Relaxed structures from a DFT study of these cases:
- Cu (Fm-3m)
- pseudomorphic Cu on bare TiC(100)

They can include metastable forms and reference structures, such as a clean host or a free molecule. Learned potentials proposed many of the starting structures, and made any amorphous part.

Whole layers (C4CuTi4, net moment 0.6 μB), relaxed in r2SCAN+rVV10 with the first 4 atoms held:
9
Lattice="2.5421 -1.6947 0 1.6947 2.5421 0 0 0 28.5" pbc="T T F"
Ti 0 0 2
C 2.118 0.424 2
C 0 0 4.16
Ti 2.118 0.424 4.16
Ti 0 0 6.291
C 2.118 0.424 6.328
Ti 2.118 0.424 8.406
C 0 0 8.478
Cu 0 0 10.377

Whole layers (C4CuTi4), relaxed in r2SCAN+rVV10 with the first 4 atoms held:
9
Lattice="2.5421 -1.6947 0 1.6947 2.5421 0 0 0 28.5" pbc="T T F"
Ti 0 0 2
C 2.118 0.424 2
C 0 0 4.16
Ti 2.118 0.424 4.16
Ti 0 0 6.302
C 2.118 0.424 6.319
Ti 2.118 0.424 8.425
C 0 0 8.5
Cu 2.118 0.424 11.128

Whole layers (C4CuTi4, net moment 0.3 μB), relaxed in r2SCAN+rVV10 with the first 4 atoms held:
9
Lattice="2.5421 -1.6947 0 1.6947 2.5421 0 0 0 28.5" pbc="T T F"
Ti 0 0 2
C 2.118 0.424 2
C 0 0 4.16
Ti 2.118 0.424 4.16
Ti 0 0 6.278
C 2.118 0.424 6.325
Ti 2.118 0.424 8.375
C 0 0 8.652
Cu 1.271 -0.847 10.354

Whole layers (C4CuTi4), relaxed in PBEsol with the first 4 atoms held:
9
Lattice="2.5421 -1.6947 0 1.6947 2.5421 0 0 0 28.5" pbc="T T F"
Ti 0 0 2
C 2.118 0.424 2
C 0 0 4.16
Ti 2.118 0.424 4.16
Ti 0 0 6.272
C 2.118 0.424 6.303
C 0 0 8.432
Ti 2.118 0.424 8.368
Cu 0 0 10.32

Whole layers (C4CuTi4), relaxed in rev-vdW-DF2 with the first 4 atoms held:
9
Lattice="2.5421 -1.6947 0 1.6947 2.5421 0 0 0 28.5" pbc="T T F"
Ti 0 0 2
C 2.118 0.424 2
C 0 0 4.16
Ti 2.118 0.424 4.16
Ti 0 0 6.29
C 2.118 0.424 6.324
Ti 2.118 0.424 8.403
C 0 0 8.477
Cu 0 0 10.401

Whole layers (C4CuTi4), relaxed in RPBE with the first 4 atoms held:
9
Lattice="2.5421 -1.6947 0 1.6947 2.5421 0 0 0 28.5" pbc="T T F"
Ti 0 0 2
C 2.118 0.424 2
C 0 0 4.16
Ti 2.118 0.424 4.16
Ti 0 0 6.321
C 2.118 0.424 6.359
Ti 2.118 0.424 8.464
C 0 0 8.553
Cu 0 0 10.507

Whole layers (C4Cu2Ti4), relaxed in r2SCAN+rVV10 with the first 4 atoms held:
10
Lattice="2.5421 -1.6947 0 1.6947 2.5421 0 0 0 28.5" pbc="T T F"
Ti 0 0 2
C 2.118 0.424 2
C 0 0 4.16
Ti 2.118 0.424 4.16
Ti 0 0 6.299
C 2.118 0.424 6.324
Ti 2.118 0.424 8.413
C 0 0 8.461
Cu 0 0 10.399
Cu 2.118 0.424 11.523

Whole layers (C4Cu2Ti4), relaxed in r2SCAN+rVV10 with the first 4 atoms held:
10
Lattice="2.5421 -1.6947 0 1.6947 2.5421 0 0 0 28.5" pbc="T T F"
Ti 0 0 2
C 2.118 0.424 2
C 0 0 4.16
Ti 2.118 0.424 4.16
Ti 0 0 6.289
C 2.118 0.424 6.325
Ti 2.118 0.424 8.402
C 0 0 8.514
Cu 2.118 0.424 11.162
Cu 0 0 12.083

Whole layers (C4Cu2Ti4), relaxed in PBEsol with the first 4 atoms held:
10
Lattice="2.5421 -1.6947 0 1.6947 2.5421 0 0 0 28.5" pbc="T T F"
Ti 0 0 2
C 2.118 0.424 2
C 0 0 4.16
Ti 2.118 0.424 4.16
Ti 0 0 6.279
C 2.118 0.424 6.301
C 0 0 8.418
Ti 2.118 0.424 8.377
Cu 0 0 10.339
Cu 2.118 0.424 11.461

Whole layers (C4Cu2Ti4), relaxed in rev-vdW-DF2 with the first 4 atoms held:
10
Lattice="2.5421 -1.6947 0 1.6947 2.5421 0 0 0 28.5" pbc="T T F"
Ti 0 0 2
C 2.118 0.424 2
C 0 0 4.16
Ti 2.118 0.424 4.16
Ti 0 0 6.296
C 2.118 0.424 6.321
Ti 2.118 0.424 8.409
C 0 0 8.458
Cu 0 0 10.405
Cu 2.118 0.424 11.582

Whole layers (C4Cu2Ti4), relaxed in RPBE with the first 4 atoms held:
10
Lattice="2.5421 -1.6947 0 1.6947 2.5421 0 0 0 28.5" pbc="T T F"
Ti 0 0 2
C 2.118 0.424 2
C 0 0 4.16
Ti 2.118 0.424 4.16
Ti 0 0 6.325
C 2.118 0.424 6.354
C 0 0 8.532
Ti 2.118 0.424 8.465
Cu 0 0 10.507
Cu 2.118 0.424 11.781

Whole layers (C4Cu3Ti4), relaxed in r2SCAN+rVV10 with the first 4 atoms held:
11
Lattice="2.5421 -1.6947 0 1.6947 2.5421 0 0 0 28.5" pbc="T T F"
Ti 0 0 2
C 2.118 0.424 2
C 0 0 4.16
Ti 2.118 0.424 4.16
Ti 0 0 6.301
C 2.118 0.424 6.327
Ti 2.118 0.424 8.416
C 0 0 8.456
Cu 0 0 10.382
Cu 2.118 0.424 11.663
Cu 0 0 12.806

Whole layers (C4Cu3Ti4), relaxed in r2SCAN+rVV10 with the first 4 atoms held:
11
Lattice="2.5421 -1.6947 0 1.6947 2.5421 0 0 0 28.5" pbc="T T F"
Ti 0 0 2
C 2.118 0.424 2
C 0 0 4.16
Ti 2.118 0.424 4.16
Ti 0 0 6.281
C 2.118 0.424 6.322
Ti 2.119 0.424 8.377
C 0 0 8.628
Cu 1.271 -0.847 10.417
Cu 0.848 1.272 11.721
Cu 1.271 -0.847 12.858

Whole layers (C4Cu3Ti4), relaxed in PBEsol with the first 4 atoms held:
11
Lattice="2.5421 -1.6947 0 1.6947 2.5421 0 0 0 28.5" pbc="T T F"
Ti 0 0 2
C 2.118 0.424 2
C 0 0 4.16
Ti 2.118 0.424 4.16
Ti 0 0 6.279
C 2.118 0.424 6.304
C 0 0 8.413
Ti 2.118 0.424 8.378
Cu 0 0 10.325
Cu 2.118 0.424 11.605
Cu 0 0 12.746

Whole layers (C4Cu3Ti4), relaxed in rev-vdW-DF2 with the first 4 atoms held:
11
Lattice="2.5421 -1.6947 0 1.6947 2.5421 0 0 0 28.5" pbc="T T F"
Ti 0 0 2
C 2.118 0.424 2
C 0 0 4.16
Ti 2.118 0.424 4.16
Ti 0 0 6.298
C 2.118 0.424 6.323
Ti 2.118 0.424 8.413
C 0 0 8.455
Cu 0 0 10.394
Cu 2.118 0.424 11.705
Cu 0 0 12.898

Whole layers (C4Cu3Ti4), relaxed in RPBE with the first 4 atoms held:
11
Lattice="2.5421 -1.6947 0 1.6947 2.5421 0 0 0 28.5" pbc="T T F"
Ti 0 0 2
C 2.118 0.424 2
C 0 0 4.16
Ti 2.118 0.424 4.16
Ti 0 0 6.329
C 2.118 0.424 6.357
C 0 0 8.531
Ti 2.118 0.424 8.471
Cu 0 0 10.503
Cu 2.118 0.424 11.893
Cu 0 0 13.15
